Relaxed surfaces of Ga5NO6 (C2/m)

Miller indices refer to the conventional cell with roughly a = 13.0 Å, b = 3.0 Å, c = 13.0 Å, beta = 91.2°. A slab's termination, or an adsorbate's site, needn't be the most stable one. Unless it was free, the lattice is the bulk crystal's, which may come from another functional.

A (100) slab (20 Ga, 4 N and 24 O atoms), relaxed in r2SCAN+rVV10:
48
Lattice="3.0324 0 0 0 13.034 0 0 0 28.7124" pbc="T T F"
O 0 2.05 6.849
Ga 1.516 1.919 7.725
O 0 5.766 8.014
Ga 1.516 5.05 8.605
O 1.516 0.203 8.701
N 1.516 3.211 9.281
Ga 0 12.749 9.692
O 1.516 6.091 10.326
Ga 0 2.982 10.362
Ga 0 7.337 10.487
O 1.516 8.602 10.463
O 1.516 11.788 10.755
O 0 1.15 11.05
Ga 1.516 10.087 11.595
O 0 4.151 11.818
Ga 1.516 5.281 12.148
Ga 1.516 0.43 12.208
O 0 6.762 12.372
N 0 9.843 12.756
O 0 12.656 13.043
O 1.516 1.877 13.515
Ga 0 8.128 13.625
O 1.516 5.046 14.063
Ga 0 11.181 14.15
Ga 0 1.853 14.562
O 1.516 7.988 14.649
Ga 0 4.906 15.088
O 1.516 11.157 15.197
O 0 0.378 15.67
N 0 3.191 15.956
O 0 6.272 16.34
Ga 1.516 12.604 16.504
Ga 1.516 7.753 16.564
O 0 8.883 16.894
Ga 1.516 2.947 17.117
O 0 11.884 17.662
O 1.516 1.246 17.957
O 1.516 4.432 18.25
Ga 0 5.697 18.225
O 1.516 6.943 18.386
Ga 0 10.052 18.35
Ga 0 0.285 19.021
N 1.516 9.823 19.432
O 1.516 12.831 20.012
Ga 1.516 7.984 20.107
O 0 7.268 20.698
Ga 1.516 11.115 20.988
O 0 10.984 21.864

A (401) slab (40 Ga, 8 N and 48 O atoms), relaxed in r2SCAN+rVV10:
96
Lattice="3.0324 0 0 -1.5162 27.0068 0 0 0 29.6241" pbc="T T F"
O 0 0.273 7.047
O 0 4.173 7.372
Ga 1.516 0.345 7.933
Ga 1.516 3.585 8.097
O 1.516 10.592 8.665
O 1.516 7.375 9.062
N 1.516 1.943 9.163
O 0 25.895 9.264
Ga 0 6.191 9.385
O 1.516 4.926 9.563
Ga 1.516 12.085 9.645
Ga 1.516 9.119 9.742
O 1.516 14.008 10.108
O 1.516 18.053 10.205
Ga 0 1.977 10.271
Ga 1.516 25.651 10.342
O 0 11.91 10.666
N 0 9.079 10.988
Ga 0 17.734 11.062
Ga 0 14.37 11.176
O 0 0.341 11.347
O 0 6.055 11.385
O 0 3.402 11.473
Ga 1.516 4.592 11.505
O 0 24.943 11.581
Ga 0 10.651 12.047
O 0 21.768 12.018
N 0 16.077 12.144
Ga 0 7.678 12.265
Ga 1.516 20.551 12.324
O 0 19.267 12.36
Ga 0 26.929 12.643
O 0 13.346 12.724
Ga 0 23.487 12.779
O 1.516 10.974 13.023
O 1.516 7.834 13.329
Ga 1.516 16.094 13.331
O 1.516 4.863 13.43
O 1.516 1.633 13.584
O 1.516 26.315 13.623
Ga 1.516 12.783 13.754
N 1.516 23.504 13.959
O 1.516 17.725 14.265
O 1.516 20.394 14.254
Ga 0 4.988 14.447
Ga 0 18.894 14.389
Ga 0 1.886 14.596
O 1.516 14.667 14.588
O 0 12.34 15.037
Ga 1.516 25.12 15.028
Ga 1.516 8.113 15.235
Ga 1.516 22.019 15.177
O 0 6.613 15.371
O 0 9.282 15.359
N 0 3.503 15.665
Ga 0 14.223 15.87
O 0 0.692 16.001
O 0 25.374 16.041
O 0 22.144 16.194
Ga 0 10.913 16.293
O 0 19.173 16.295
O 0 16.032 16.601
Ga 1.516 3.52 16.845
O 1.516 13.661 16.9
Ga 1.516 0.077 16.982
Ga 0 6.456 17.3
O 1.516 7.739 17.264
Ga 1.516 19.329 17.359
N 1.516 10.93 17.48
O 1.516 5.238 17.606
Ga 1.516 16.356 17.577
O 1.516 2.063 18.043
Ga 0 22.415 18.119
O 1.516 20.952 18.239
O 1.516 23.605 18.151
O 1.516 26.666 18.277
Ga 1.516 12.636 18.448
Ga 1.516 9.273 18.562
N 1.516 17.928 18.636
O 1.516 15.097 18.958
Ga 0 1.356 19.282
O 0 8.953 19.419
Ga 1.516 25.03 19.353
O 0 12.999 19.516
Ga 0 17.888 19.882
Ga 0 14.922 19.979
O 0 22.081 20.061
Ga 1.516 20.816 20.239
O 1.516 1.111 20.361
N 0 25.064 20.461
O 0 19.631 20.563
O 0 16.415 20.959
Ga 0 23.422 21.527
Ga 0 26.661 21.691
O 1.516 22.834 22.252
O 1.516 26.733 22.577

A (201) slab (20 Ga, 4 N and 24 O atoms), relaxed in r2SCAN+rVV10:
48
Lattice="3.0324 0 0 -1.5162 14.6994 0 0 0 24.8585" pbc="T T F"
O 0 2.011 7.016
O 1.516 9.081 7.01
Ga 1.516 10.741 7.689
O 1.516 12.717 7.748
Ga 1.516 1.894 7.923
O 1.516 5.991 8.038
Ga 1.516 7.851 8.354
Ga 0 4.903 8.59
O 0 10.748 8.718
Ga 0 13.318 8.709
O 1.516 3.63 8.908
N 1.516 0.481 9.315
N 0 8.04 9.581
Ga 0 9.794 10.324
O 0 12.603 10.418
Ga 0 0.745 10.473
O 0 5.119 10.532
Ga 1.516 3.695 10.948
O 0 2.519 11.096
Ga 0 6.902 11.097
O 1.516 10.329 11.198
Ga 1.516 12.263 11.539
O 1.516 14.284 11.978
O 1.516 7.277 12.095
O 1.516 4.404 12.763
O 0 12.096 12.88
Ga 0 14.118 13.32
O 1.516 1.352 13.66
Ga 0 4.779 13.761
O 0 9.162 13.762
Ga 1.516 7.986 13.91
O 0 6.562 14.327
Ga 0 10.936 14.385
O 1.516 13.778 14.44
Ga 0 1.887 14.534
N 0 3.641 15.278
N 1.516 11.2 15.543
O 1.516 8.051 15.951
O 0 0.933 16.141
Ga 1.516 13.063 16.149
Ga 0 6.778 16.268
Ga 1.516 3.83 16.504
O 1.516 5.69 16.821
Ga 1.516 9.787 16.936
O 0 13.664 17.11
Ga 1.516 0.94 17.17
O 1.516 2.6 17.848
O 0 9.67 17.842
